Relaxed structures: Pnma FeB(210) on Pnma CoB(210)

1 cell of FeB(210) on 1 of CoB(210), with [001] along [001]; the film is strained by −0.7% and −4.6% in the plane and +2.9% along its normal. The learned potential PET-MAD placed the film on the substrate, for up to three pairs of terminations. DFT then relaxed up to 6 Å on each side of the interface, with the rest of the substrate held and the rest of the film rigid, and the same atoms of each slab alone.

The interface (48 B, 24 Co and 24 Fe atoms), relaxed in r2SCAN+rVV10:
96
Lattice="3.88 0 0 0 7.941 0 0 0 35.84" pbc="T T F"
B 1.413 2.435 6.574
B 0.525 6.405 6.575
Co 1.416 0.378 6.791
Co 0.523 4.349 6.79
Co 3.382 1.994 7.109
B 2.442 3.846 7.053
Co 2.438 5.965 7.108
B 3.377 7.818 7.053
B 0.469 0.764 8.465
B 1.47 4.734 8.463
Co 1.45 2.655 8.63
Co 0.49 6.626 8.63
Co 2.44 0.284 9.056
Co 3.38 4.254 9.056
B 3.393 2.159 9.156
B 2.426 6.129 9.155
B 0.481 3.077 10.421
B 1.459 7.047 10.421
Co 0.487 0.973 10.559
Co 1.454 4.943 10.558
Co 2.434 2.596 10.976
Co 3.386 6.566 10.976
B 2.427 0.478 11.133
B 3.393 4.449 11.133
B 1.453 1.429 12.365
B 0.487 5.4 12.365
Co 0.494 3.282 12.523
Co 1.446 7.252 12.523
Co 3.384 0.956 12.937
Co 2.435 4.926 12.937
B 2.425 2.808 13.083
B 3.395 6.778 13.083
B 1.457 3.754 14.318
B 0.482 7.724 14.318
Co 1.449 1.637 14.486
Co 0.49 5.607 14.486
Co 3.391 3.278 14.889
Co 2.429 7.248 14.889
B 3.389 1.157 15.042
B 2.43 5.127 15.042
B 0.476 2.091 16.276
B 1.463 6.062 16.276
Co 1.462 3.952 16.453
Co 0.477 7.923 16.453
Co 2.419 1.61 16.881
Co 3.4 5.58 16.881
B 3.399 3.458 16.975
B 2.42 7.428 16.975
B 1.455 0.369 18.227
B 0.483 4.339 18.227
Fe 0.465 2.232 18.473
Fe 1.474 6.202 18.473
Fe 2.413 3.786 18.896
Fe 3.405 7.757 18.896
B 2.411 1.666 18.976
B 3.408 5.636 18.976
B 1.472 2.446 20.29
B 0.467 6.417 20.29
Fe 1.476 0.331 20.413
Fe 0.463 4.301 20.413
Fe 3.407 1.906 20.882
Fe 2.411 5.876 20.883
B 2.41 3.765 21.022
B 3.409 7.736 21.022
B 0.481 0.584 22.308
B 1.458 4.554 22.308
Fe 1.481 2.443 22.447
Fe 0.458 6.414 22.448
Fe 2.401 0.041 22.879
Fe 3.418 4.012 22.879
B 3.435 1.895 23.024
B 2.384 5.866 23.024
B 0.444 2.684 24.345
B 1.495 6.655 24.345
Fe 0.461 0.567 24.491
Fe 1.478 4.538 24.491
Fe 2.401 2.151 24.934
Fe 3.418 6.122 24.934
B 2.384 0.034 25.079
B 3.435 4.005 25.079
B 1.495 0.823 26.4
B 0.444 4.794 26.4
Fe 0.461 2.677 26.546
Fe 1.478 6.647 26.546
Fe 3.418 0.29 26.989
Fe 2.401 4.261 26.989
B 2.384 2.144 27.134
B 3.435 6.114 27.134
B 1.495 2.933 28.455
B 0.444 6.903 28.455
Fe 1.478 0.816 28.6
Fe 0.461 4.786 28.6
Fe 3.418 2.4 29.044
Fe 2.401 6.37 29.044
B 3.435 0.283 29.189
B 2.384 4.253 29.189

The strained slab of Pnma FeB(210) alone (24 B and 24 Fe atoms), relaxed in r2SCAN+rVV10:
48
Lattice="3.88 0 0 0 7.941 0 0 0 25.6" pbc="T T F"
B 1.423 0.205 7.39
B 0.523 4.175 7.39
Fe 0.454 2.116 7.647
Fe 1.492 6.087 7.646
B 2.389 1.535 7.892
B 3.437 5.505 7.892
Fe 2.426 3.688 8
Fe 3.4 7.658 8
B 1.516 2.332 9.367
B 0.43 6.303 9.367
Fe 1.482 0.23 9.566
Fe 0.465 4.2 9.566
Fe 3.428 1.79 9.964
Fe 2.398 5.761 9.964
B 2.417 3.65 10.135
B 3.409 7.62 10.135
B 0.475 0.465 11.425
B 1.471 4.435 11.425
Fe 1.482 2.322 11.54
Fe 0.464 6.292 11.54
Fe 3.421 3.899 11.994
Fe 2.405 7.869 11.994
B 3.439 1.782 12.14
B 2.388 5.752 12.14
B 0.448 2.571 13.46
B 1.499 6.542 13.46
Fe 0.465 0.454 13.606
Fe 1.482 4.425 13.606
Fe 2.405 2.038 14.049
Fe 3.421 6.008 14.049
B 3.439 3.891 14.194
B 2.388 7.862 14.194
B 1.499 0.71 15.515
B 0.448 4.681 15.515
Fe 0.465 2.564 15.661
Fe 1.482 6.534 15.661
Fe 3.421 0.177 16.104
Fe 2.405 4.147 16.104
B 2.388 2.03 16.249
B 3.439 6.001 16.249
B 1.499 2.82 17.57
B 0.448 6.79 17.57
Fe 1.482 0.703 17.715
Fe 0.465 4.673 17.715
Fe 3.421 2.286 18.159
Fe 2.405 6.257 18.159
B 3.439 0.17 18.304
B 2.388 4.14 18.304
